Relaxed structures from a DFT study of CH3F adsorbed on Al/Co-terminated CoAl(110)

They can include metastable forms and reference structures, such as a clean host or a free molecule. Learned potentials proposed many of the starting structures, and made any amorphous part.

A slab (Al32CCo32FH3), relaxed in rev-vdW-DF2 with the first 32 atoms held:
69
Lattice="9.8332 0 0 -3.2777 9.2708 0 0 0 25" pbc="T T F"
Al 0 0 6
Co 2.458 0 6
Al 4.917 0 6
Co 7.375 0 6
Co -0.819 2.318 6
Al 1.639 2.318 6
Co 4.097 2.318 6
Al 6.555 2.318 6
Al -1.639 4.635 6
Co 0.819 4.635 6
Al 3.278 4.635 6
Co 5.736 4.635 6
Co -2.458 6.953 6
Al 0 6.953 6
Co 2.458 6.953 6
Al 4.917 6.953 6
Co 0.819 1.159 8.007
Al 3.278 1.159 8.007
Co 5.736 1.159 8.007
Al 8.194 1.159 8.007
Al 0 3.477 8.007
Co 2.458 3.477 8.007
Al 4.917 3.477 8.007
Co 7.375 3.477 8.007
Co -0.819 5.794 8.007
Al 1.639 5.794 8.007
Co 4.097 5.794 8.007
Al 6.555 5.794 8.007
Al -1.639 8.112 8.007
Co 0.819 8.112 8.007
Al 3.278 8.112 8.007
Co 5.736 8.112 8.007
Al 0 0 10.023
Co 2.46 0.001 9.995
Al 4.917 -0.001 10.019
Co -0.819 2.319 9.996
Al 1.64 2.319 10.018
Co 4.098 2.316 9.998
Al 6.556 2.318 10.019
Al -1.64 4.636 10.019
Co 0.818 4.636 9.999
Al 3.276 4.633 10.018
Co 5.735 4.635 9.997
Al 0 6.953 10.019
Co 2.458 6.952 9.997
Al 4.916 6.953 10.023
Co 7.372 6.954 10
Co 4.1 9.269 10.001
Co 0.824 1.166 11.941
Co 5.738 1.156 11.942
Co 2.457 3.475 11.943
Co 7.374 3.478 11.943
Co -0.822 5.795 11.943
Co 4.091 5.786 11.939
Co 0.821 8.111 11.943
Co 5.738 8.113 11.957
Al 3.28 1.159 12.144
Al 8.195 1.169 12.127
Al 0 3.479 12.145
Al 4.916 3.472 12.144
Al 1.635 5.792 12.144
Al 6.554 5.787 12.135
Al -1.629 8.116 12.121
Al 3.272 8.108 12.135
F 5.675 8.097 14.896
H 0.309 0.481 15.009
C 6.572 8.893 15.631
H -2.38 8.284 15.878
H 6.062 9.229 16.544

A slab (Al32CCo32FH3), relaxed in rev-vdW-DF2 with the first 32 atoms held:
69
Lattice="9.8332 0 0 -3.2777 9.2708 0 0 0 25" pbc="T T F"
Al 0 0 6
Co 2.458 0 6
Al 4.917 0 6
Co 7.375 0 6
Co -0.819 2.318 6
Al 1.639 2.318 6
Co 4.097 2.318 6
Al 6.555 2.318 6
Al -1.639 4.635 6
Co 0.819 4.635 6
Al 3.278 4.635 6
Co 5.736 4.635 6
Co -2.458 6.953 6
Al 0 6.953 6
Co 2.458 6.953 6
Al 4.917 6.953 6
Co 0.819 1.159 8.007
Al 3.278 1.159 8.007
Co 5.736 1.159 8.007
Al 8.194 1.159 8.007
Al 0 3.477 8.007
Co 2.458 3.477 8.007
Al 4.917 3.477 8.007
Co 7.375 3.477 8.007
Co -0.819 5.794 8.007
Al 1.639 5.794 8.007
Co 4.097 5.794 8.007
Al 6.555 5.794 8.007
Al -1.639 8.112 8.007
Co 0.819 8.112 8.007
Al 3.278 8.112 8.007
Co 5.736 8.112 8.007
Al -0.001 0 10.018
Co 2.459 0 9.996
Co 7.377 0.003 10.005
Al 1.639 2.319 10.016
Co 4.096 2.318 9.997
Al 6.556 2.317 10.018
Co 9.011 2.315 10.005
Al -1.638 4.636 10.017
Co 0.82 4.635 10
Al 3.278 4.635 10.021
Co 5.735 4.636 9.997
Co -2.458 6.952 9.996
Al 0 6.953 10.018
Co 2.458 6.953 10
Al 4.915 6.953 10.016
Al 1.639 9.27 10.017
Co 0.82 1.163 11.934
Co 5.736 1.157 11.935
Co 2.457 3.473 11.943
Co 7.376 3.478 11.935
Co -0.819 5.795 11.941
Co 4.1 5.796 11.943
Co 0.819 8.112 11.941
Co 5.732 8.11 11.934
Al 3.277 1.157 12.139
Al 0 3.477 12.142
Al 4.917 3.476 12.138
Al 1.64 5.793 12.143
Al 6.557 5.795 12.139
Al -1.641 8.114 12.131
Al 3.277 8.112 12.142
Al 8.194 1.159 12.216
F 8.177 1.17 14.718
H 0.318 0.895 15.178
H 5.84 8.687 15.194
C 9.175 0.48 15.459
H 8.956 0.644 16.521

A slab (Al32CCo32FH3), relaxed in rev-vdW-DF2 with the first 32 atoms held:
69
Lattice="9.8332 0 0 -3.2777 9.2708 0 0 0 25" pbc="T T F"
Al 0 0 6
Co 2.458 0 6
Al 4.917 0 6
Co 7.375 0 6
Co -0.819 2.318 6
Al 1.639 2.318 6
Co 4.097 2.318 6
Al 6.555 2.318 6
Al -1.639 4.635 6
Co 0.819 4.635 6
Al 3.278 4.635 6
Co 5.736 4.635 6
Co -2.458 6.953 6
Al 0 6.953 6
Co 2.458 6.953 6
Al 4.917 6.953 6
Co 0.819 1.159 8.007
Al 3.278 1.159 8.007
Co 5.736 1.159 8.007
Al 8.194 1.159 8.007
Al 0 3.477 8.007
Co 2.458 3.477 8.007
Al 4.917 3.477 8.007
Co 7.375 3.477 8.007
Co -0.819 5.794 8.007
Al 1.639 5.794 8.007
Co 4.097 5.794 8.007
Al 6.555 5.794 8.007
Al -1.639 8.112 8.007
Co 0.819 8.112 8.007
Al 3.278 8.112 8.007
Co 5.736 8.112 8.007
Al 0 0.001 10.017
Co 2.457 0 9.995
Al 4.917 -0.001 10.018
Co -0.82 2.318 10
Al 1.639 2.318 10.018
Co 4.096 2.319 9.996
Al 6.557 2.318 10.016
Al -1.639 4.636 10.021
Co 0.819 4.635 10
Al 3.277 4.635 10.017
Co 5.737 4.635 9.997
Co -2.458 6.953 9.997
Al 0 6.952 10.016
Co 2.461 6.956 10.005
Al 4.916 6.953 10.018
Co 4.095 9.268 10.006
Co 0.82 1.159 11.941
Co 5.739 1.161 11.935
Co 2.458 3.476 11.941
Co 7.372 3.475 11.943
Co -0.818 5.798 11.943
Co 4.095 5.793 11.935
Co 0.819 8.108 11.934
Co 5.736 8.114 11.935
Al 3.28 1.157 12.131
Al 8.194 1.159 12.143
Al -0.001 3.478 12.143
Al 4.915 3.475 12.139
Al 1.639 5.794 12.142
Al 6.555 5.795 12.138
Al -1.638 8.114 12.139
Al 3.278 8.112 12.216
F 3.296 8.101 14.719
H 1.305 8.351 15.12
H 5.613 0.557 15.246
C 2.271 8.752 15.456
H 2.451 8.536 16.516

A slab (Al32CCo32FH3), relaxed in rev-vdW-DF2 with the first 32 atoms held:
69
Lattice="9.8332 0 0 -3.2777 9.2708 0 0 0 25" pbc="T T F"
Al 0 0 6
Co 2.458 0 6
Al 4.917 0 6
Co 7.375 0 6
Co -0.819 2.318 6
Al 1.639 2.318 6
Co 4.097 2.318 6
Al 6.555 2.318 6
Al -1.639 4.635 6
Co 0.819 4.635 6
Al 3.278 4.635 6
Co 5.736 4.635 6
Co -2.458 6.953 6
Al 0 6.953 6
Co 2.458 6.953 6
Al 4.917 6.953 6
Co 0.819 1.159 8.007
Al 3.278 1.159 8.007
Co 5.736 1.159 8.007
Al 8.194 1.159 8.007
Al 0 3.477 8.007
Co 2.458 3.477 8.007
Al 4.917 3.477 8.007
Co 7.375 3.477 8.007
Co -0.819 5.794 8.007
Al 1.639 5.794 8.007
Co 4.097 5.794 8.007
Al 6.555 5.794 8.007
Al -1.639 8.112 8.007
Co 0.819 8.112 8.007
Al 3.278 8.112 8.007
Co 5.736 8.112 8.007
Al 0.001 0 10.017
Co 2.459 0 10
Al 4.917 0 10.021
Co 7.374 0.001 9.997
Co -0.819 2.317 9.996
Al 1.639 2.317 10.018
Co 4.097 2.317 10
Al 6.554 2.318 10.016
Al -1.64 4.636 10.018
Co 0.821 4.635 9.996
Al 3.278 4.634 10.017
Co 5.738 4.639 10.006
Al 0 6.954 10.016
Co 2.457 6.953 9.997
Al 4.917 6.953 10.018
Co 7.372 6.95 10.005
Co 0.819 1.159 11.941
Co 5.739 1.161 11.943
Co 2.458 3.476 11.941
Co 7.372 3.475 11.935
Co -0.819 5.798 11.934
Co 4.096 5.792 11.935
Co 0.818 8.109 11.943
Co 5.738 8.113 11.935
Al 3.279 1.158 12.143
Al 8.195 1.16 12.139
Al -0.003 3.478 12.132
Al 4.916 3.477 12.143
Al 1.638 5.793 12.139
Al -1.639 8.112 12.142
Al 3.278 8.112 12.138
Al 6.555 5.794 12.216
F 6.531 5.817 14.712
H 7.488 4.081 15.215
H -1.322 5.566 15.161
C 7.539 5.15 15.459
H 7.328 5.334 16.518

A slab (Al32CCo32FH3), relaxed in rev-vdW-DF2 with the first 32 atoms held:
69
Lattice="9.8332 0 0 -3.2777 9.2708 0 0 0 25" pbc="T T F"
Al 0 0 6
Co 2.458 0 6
Al 4.917 0 6
Co 7.375 0 6
Co -0.819 2.318 6
Al 1.639 2.318 6
Co 4.097 2.318 6
Al 6.555 2.318 6
Al -1.639 4.635 6
Co 0.819 4.635 6
Al 3.278 4.635 6
Co 5.736 4.635 6
Co -2.458 6.953 6
Al 0 6.953 6
Co 2.458 6.953 6
Al 4.917 6.953 6
Co 0.819 1.159 8.007
Al 3.278 1.159 8.007
Co 5.736 1.159 8.007
Al 8.194 1.159 8.007
Al 0 3.477 8.007
Co 2.458 3.477 8.007
Al 4.917 3.477 8.007
Co 7.375 3.477 8.007
Co -0.819 5.794 8.007
Al 1.639 5.794 8.007
Co 4.097 5.794 8.007
Al 6.555 5.794 8.007
Al -1.639 8.112 8.007
Co 0.819 8.112 8.007
Al 3.278 8.112 8.007
Co 5.736 8.112 8.007
Al 0.001 0 10.018
Al 4.916 0.001 10.017
Co 7.374 0 9.996
Co -0.82 2.319 9.996
Al 1.64 2.318 10.016
Co 4.097 2.318 10
Al 6.555 2.318 10.018
Co 0.82 4.635 9.997
Al 3.278 4.636 10.021
Co 5.736 4.636 10
Al 8.193 4.635 10.017
Co -2.456 6.956 10.005
Al 0 6.953 10.018
Co 2.459 6.953 9.997
Al 4.917 6.952 10.016
Co -0.821 9.267 10.005
Co 0.823 1.16 11.935
Co 5.736 1.159 11.941
Co 2.455 3.475 11.943
Co 7.375 3.476 11.941
Co -0.821 5.793 11.935
Co 4.098 5.798 11.943
Co 0.82 8.114 11.935
Co 5.735 8.108 11.935
Al 3.278 1.159 12.143
Al 8.197 1.157 12.132
Al -0.001 3.475 12.139
Al 4.915 3.478 12.143
Al 1.638 5.795 12.138
Al 6.555 5.794 12.142
Al 3.278 8.114 12.139
Al -1.639 8.112 12.216
F -1.622 8.086 14.716
H 6.226 8.332 15.142
H 0.695 0.543 15.239
C -2.64 8.74 15.461
H -2.445 8.535 16.52
